Relaxed surfaces of LaRh2P2 (P4/nmm)

Miller indices refer to the conventional cell with roughly a = 4.2 Å, c = 9.6 Å. A slab's termination, or an adsorbate's site, needn't be the most stable one. Unless it was free, the lattice is the bulk crystal's, which may come from another functional.

A (100) slab (6 La, 12 P and 12 Rh atoms), relaxed in r2SCAN:
30
Lattice="4.2013 0 0 0 9.6077 0 0 0 26.1432" pbc="T T F"
P 3.151 4.953 7.528
Rh 1.05 3.916 7.7
La 1.05 7.191 7.817
P 1.05 0.942 7.932
Rh 3.151 0.048 8.29
La 3.151 2.564 9.8
P 1.05 4.834 9.772
Rh 3.151 5.887 9.825
P 3.151 8.268 10.096
Rh 1.05 9.57 10.129
Rh 1.05 3.783 11.948
P 1.05 1.335 12.035
P 3.151 4.85 11.981
La 1.05 7.061 12.084
Rh 3.151 9.573 12.09
Rh 1.05 0.034 14.054
La 3.151 2.546 14.059
P 3.151 8.273 14.109
P 1.05 4.758 14.163
Rh 3.151 5.825 14.195
Rh 3.151 0.038 16.014
P 1.05 1.34 16.047
Rh 1.05 3.72 16.318
La 1.05 7.044 16.343
P 3.151 4.773 16.371
Rh 1.05 9.559 17.854
P 3.151 8.666 18.211
La 3.151 2.417 18.327
Rh 3.151 5.692 18.443
P 1.05 4.654 18.616

A (111) slab (8 La, 16 P and 16 Rh atoms), relaxed in r2SCAN:
40
Lattice="5.9415 0 0 2.9707 10.0565 0 0 0 26.9927" pbc="T T F"
P 4.422 3.602 8.032
P 2.989 9.898 8.425
La 2.95 0.96 8.488
Rh 5.968 2.105 8.808
Rh 2.934 4.504 9.522
Rh 4.347 8.355 9.541
Rh 7.542 8.385 9.555
La 5.952 5.6 9.823
P 1.482 2.901 10.416
P 4.447 2.898 10.445
P 2.954 6.658 10.404
P 5.934 9.082 11.058
La 5.944 0.21 11.504
Rh 2.975 1.477 11.636
Rh 5.939 3.365 12.221
Rh 4.462 7.387 12.17
Rh 7.414 7.414 12.183
La 2.974 4.533 12.733
P 5.94 5.702 13.039
P 4.446 1.947 13.513
P 1.495 1.967 13.48
P 2.972 8.268 13.953
La 5.939 9.437 14.259
Rh 5.944 0.549 14.771
Rh 4.45 6.583 14.823
Rh 7.439 6.556 14.809
Rh 2.966 2.436 15.357
La 5.939 3.703 15.489
P 2.979 4.888 15.935
P 1.494 1.016 16.548
P 4.459 1.013 16.577
P 5.959 7.312 16.588
La 2.96 8.37 17.17
Rh 7.312 5.585 17.438
Rh 4.566 5.615 17.451
Rh 5.978 9.466 17.471
Rh 5.915 1.809 18.185
La 2.991 2.953 18.504
P 5.923 4.072 18.568
P 1.52 0.311 18.961

A (112) slab (10 La, 20 P and 20 Rh atoms), relaxed in r2SCAN:
50
Lattice="5.9415 0 0 0 11.2964 0 0 0 27.1682" pbc="T T F"
Rh 0 4.621 8.006
P 0 9.982 8.211
P 1.389 2.711 8.297
P 4.552 2.711 8.297
La 2.971 5.355 8.518
La 2.971 11.11 8.476
Rh 1.389 8.193 8.865
Rh 4.553 8.193 8.865
Rh 0 0.919 9.027
P 0 6.407 9.335
Rh 2.971 2.694 10.132
P 2.971 8.513 10.508
P 1.485 1.001 10.878
P 4.456 1.001 10.878
La 0 3.698 10.964
Rh 1.513 6.579 11.208
Rh 4.428 6.579 11.208
La 0 9.531 11.221
P 2.971 4.689 11.613
Rh 2.971 10.624 11.707
Rh 0 1.054 12.744
P 0 6.937 13.1
La 2.971 2.113 13.419
Rh 1.496 5.046 13.584
Rh 4.446 5.046 13.584
P 1.518 10.695 13.584
P 4.423 10.695 13.584
La 2.971 7.979 13.749
P 0 3.156 14.069
Rh 0 9.038 14.424
Rh 2.971 10.765 15.461
P 2.971 5.404 15.555
La 0 0.562 15.947
Rh 1.513 3.513 15.96
Rh 4.428 3.513 15.96
La 0 6.395 16.204
P 1.485 9.092 16.29
P 4.456 9.092 16.29
P 2.971 1.579 16.66
Rh 2.971 7.399 17.036
P 0 3.686 17.833
Rh 0 9.174 18.141
Rh 1.389 1.899 18.304
Rh 4.553 1.899 18.304
La 2.971 4.738 18.65
La 2.971 10.279 18.692
P 1.389 7.382 18.871
P 4.552 7.382 18.871
P 0 0.11 18.957
Rh 0 5.472 19.162

A (101) slab (6 La, 12 P and 12 Rh atoms), relaxed in r2SCAN:
30
Lattice="4.2013 0 0 0 10.4861 0 0 0 26.3168" pbc="T T F"
Rh 3.151 2.363 7.851
P 1.05 3.234 8.091
P 1.05 7.648 8.165
Rh 3.151 8.235 8.842
La 3.151 5.281 9.067
La 1.05 0.185 9.237
P 3.151 2.311 10.113
Rh 1.05 7.513 10.532
Rh 1.05 3.286 10.552
P 3.151 8.71 11.047
Rh 3.151 0.516 11.726
P 1.05 5.46 11.665
P 1.05 1.483 12.149
Rh 3.151 6.7 12.287
La 3.151 3.533 13.001
La 1.05 9.023 13.316
Rh 1.05 5.856 14.03
P 3.151 0.587 14.168
Rh 1.05 1.554 14.591
P 3.151 7.096 14.652
P 1.05 3.846 15.27
Rh 3.151 5.043 15.785
Rh 3.151 9.27 15.765
P 1.05 10.245 16.204
La 3.151 1.885 17.08
La 1.05 7.275 17.25
Rh 1.05 4.321 17.474
P 3.151 4.908 18.152
P 3.151 9.322 18.226
Rh 1.05 10.193 18.466

A (102) slab (8 La, 16 P and 16 Rh atoms), relaxed in r2SCAN:
40
Lattice="4.2013 0 0 0 12.7636 0 0 0 28.0917" pbc="T T F"
Rh 3.151 0.88 7.766
P 1.05 1.635 8.226
La 1.05 11.151 8.6
Rh 1.05 7.787 9.05
P 3.151 8.881 9.326
P 1.05 5.614 9.621
La 3.151 3.283 9.833
P 3.151 0.199 9.926
Rh 3.151 6.348 10.338
Rh 1.05 1.012 10.613
Rh 3.151 10.805 10.92
P 1.05 11.608 11.605
Rh 1.05 5.064 11.85
La 1.05 8.445 11.783
P 1.05 2.744 12.352
P 3.151 6.075 12.686
La 3.151 0.531 13.068
P 3.151 10.158 13.205
Rh 3.151 3.763 13.315
Rh 1.05 10.962 13.915
Rh 3.151 7.969 14.177
Rh 1.05 2.403 14.776
P 1.05 8.772 14.886
La 1.05 5.635 15.024
P 1.05 0.091 15.406
P 3.151 3.423 15.74
Rh 3.151 1.103 16.242
La 3.151 10.486 16.309
P 3.151 7.322 16.487
Rh 1.05 8.125 17.172
Rh 3.151 5.154 17.479
Rh 1.05 12.583 17.754
P 1.05 5.968 18.166
La 1.05 2.884 18.259
P 3.151 0.553 18.471
P 1.05 10.05 18.766
Rh 3.151 11.143 19.042
La 3.151 7.78 19.491
P 3.151 4.531 19.866
Rh 1.05 5.286 20.326

A (201) slab (12 La, 24 P and 24 Rh atoms), relaxed in r2SCAN:
60
Lattice="4.2013 0 0 0 19.6693 0 0 0 28.4017" pbc="T T F"
Rh 3.151 3.382 7.75
P 1.05 4.309 7.804
La 3.151 6.419 8.628
P 1.05 17.815 9.027
P 3.151 9.646 9.409
La 1.05 1.363 9.492
Rh 1.05 8.671 9.555
Rh 3.151 18.515 9.583
Rh 3.151 12.285 9.741
P 1.05 13.363 9.805
P 3.151 3.593 9.997
Rh 1.05 4.617 10.269
La 3.151 15.594 10.275
P 1.05 6.9 11.019
Rh 3.151 8.163 11.33
Rh 1.05 18.122 11.374
La 1.05 10.718 11.617
P 3.151 19.394 11.653
Rh 3.151 2.089 11.905
P 3.151 12.97 11.925
P 1.05 3.129 12.132
Rh 1.05 14.011 12.167
La 3.151 5.291 12.708
P 1.05 16.341 12.879
Rh 1.05 7.758 13.241
Rh 3.151 17.676 13.262
P 3.151 9.122 13.485
La 1.05 0.456 13.845
Rh 3.151 11.558 13.887
P 1.05 12.586 14.128
P 3.151 2.596 14.273
Rh 1.05 3.624 14.514
La 3.151 14.726 14.557
P 1.05 6.06 14.916
Rh 1.05 17.176 15.14
Rh 3.151 7.425 15.161
P 3.151 18.511 15.523
La 1.05 9.891 15.694
Rh 3.151 1.171 16.235
P 3.151 12.053 16.27
P 1.05 2.212 16.476
Rh 1.05 13.094 16.497
P 1.05 15.457 16.748
La 3.151 4.465 16.785
Rh 3.151 16.729 17.028
Rh 1.05 7.02 17.071
P 3.151 8.282 17.382
Rh 3.151 10.566 18.133
La 1.05 19.257 18.126
P 1.05 11.589 18.404
P 3.151 1.82 18.597
Rh 1.05 2.898 18.66
Rh 3.151 6.512 18.846
Rh 1.05 16.337 18.818
La 3.151 13.82 18.909
P 1.05 5.537 18.993
P 3.151 17.037 19.374
La 1.05 8.763 19.774
P 3.151 10.874 20.598
Rh 1.05 11.801 20.652

A (103) slab (10 La, 20 P and 20 Rh atoms), relaxed in r2SCAN:
50
Lattice="4.2013 0 0 0 15.8481 0 0 0 27.1013" pbc="T T F"
P 3.151 2.383 7.753
Rh 3.151 0.058 8.152
Rh 1.05 9.718 8.304
La 3.151 5.197 8.393
P 1.05 7.438 8.418
La 1.05 13.112 8.529
Rh 1.05 2.869 8.661
P 1.05 0.463 8.937
P 3.151 10.628 8.887
Rh 3.151 8.088 9.305
P 3.151 14.611 10.131
P 1.05 4.145 10.614
Rh 1.05 6.519 10.56
Rh 3.151 12.29 10.721
La 3.151 1.826 10.897
Rh 1.05 15.252 11.02
La 1.05 9.804 11.156
P 3.151 7.355 11.574
P 1.05 12.942 11.556
Rh 3.151 4.948 11.75
Rh 1.05 3.293 12.922
P 3.151 11.25 12.855
P 1.05 0.864 13.068
La 3.151 14.359 13.31
Rh 3.151 8.914 13.409
Rh 1.05 11.901 13.693
La 1.05 6.456 13.791
P 3.151 4.103 14.033
Rh 3.151 1.673 14.179
P 1.05 9.565 14.246
Rh 1.05 0.019 15.351
P 3.151 7.873 15.546
P 1.05 13.46 15.527
La 3.151 11.011 15.946
Rh 3.151 5.563 16.081
La 1.05 3.14 16.204
Rh 1.05 8.524 16.38
P 3.151 0.822 16.488
Rh 3.151 14.295 16.542
P 1.05 6.204 16.97
Rh 1.05 12.727 17.796
P 3.151 4.504 18.165
P 1.05 10.187 18.214
Rh 3.151 2.097 18.441
La 3.151 7.703 18.572
P 3.151 13.376 18.683
La 1.05 15.618 18.708
Rh 3.151 11.097 18.797
Rh 1.05 4.909 18.949
P 1.05 2.584 19.348

A (211) slab (12 La, 24 P and 24 Rh atoms), relaxed in r2SCAN:
60
Lattice="9.3943 0 0 -3.7577 9.7897 0 0 0 27.6256" pbc="T T F"
P 5.726 5.831 8.138
P 4.309 9.397 8.386
Rh 3.865 7.136 8.646
Rh 6.222 0.745 9.201
La 4.18 3.451 9.215
La -2.363 8.327 9.165
P 2.188 5.71 9.372
Rh 8.848 1.111 9.932
Rh 6.952 4.849 9.861
P 4.191 0.009 9.991
Rh 0.741 7.382 10.159
P 7.036 2.565 10.437
P 5.14 6.257 10.431
Rh 2.478 1.276 10.891
La 0.479 3.91 10.949
P -1.218 6.42 11.185
La 3.329 8.724 11.285
Rh 3.299 5.38 11.58
Rh 5.194 1.557 11.657
P 0.536 0.293 11.764
Rh 6.181 7.589 12.105
P 3.305 3.018 12.225
P 1.448 6.62 12.324
Rh 7.985 1.752 12.533
La 6.115 4.409 12.857
La -0.444 8.996 12.952
Rh 1.391 1.893 13.402
Rh -0.446 5.837 13.405
P 4.267 6.755 13.361
P 6.082 0.561 13.692
P -0.445 3.406 13.934
Rh 4.246 2.074 14.224
Rh 2.325 7.919 14.22
P -2.389 7.001 14.265
La 2.323 4.76 14.674
La 5.158 9.348 14.768
Rh 7.046 2.214 15.092
P 0.431 7.136 15.302
P 2.331 0.948 15.401
Rh 5.092 6.167 15.521
P 5.101 3.674 15.861
Rh 0.442 2.41 15.969
Rh -1.42 8.376 16.046
La -1.45 5.032 16.34
P 3.097 7.337 16.44
La 5.158 0.057 16.676
Rh 3.158 2.691 16.735
P 7.995 1.402 17.189
P 6.134 7.499 17.195
Rh 1.138 6.375 17.467
P 1.445 3.958 17.635
Rh 6.183 2.855 17.694
Rh 4.321 8.907 17.764
P -0.31 8.046 18.253
La 1.457 0.516 18.41
Rh -0.585 3.221 18.425
La 4.242 5.429 18.461
Rh -1.986 6.62 18.98
P 6.964 4.359 19.24
P 5.547 7.925 19.487
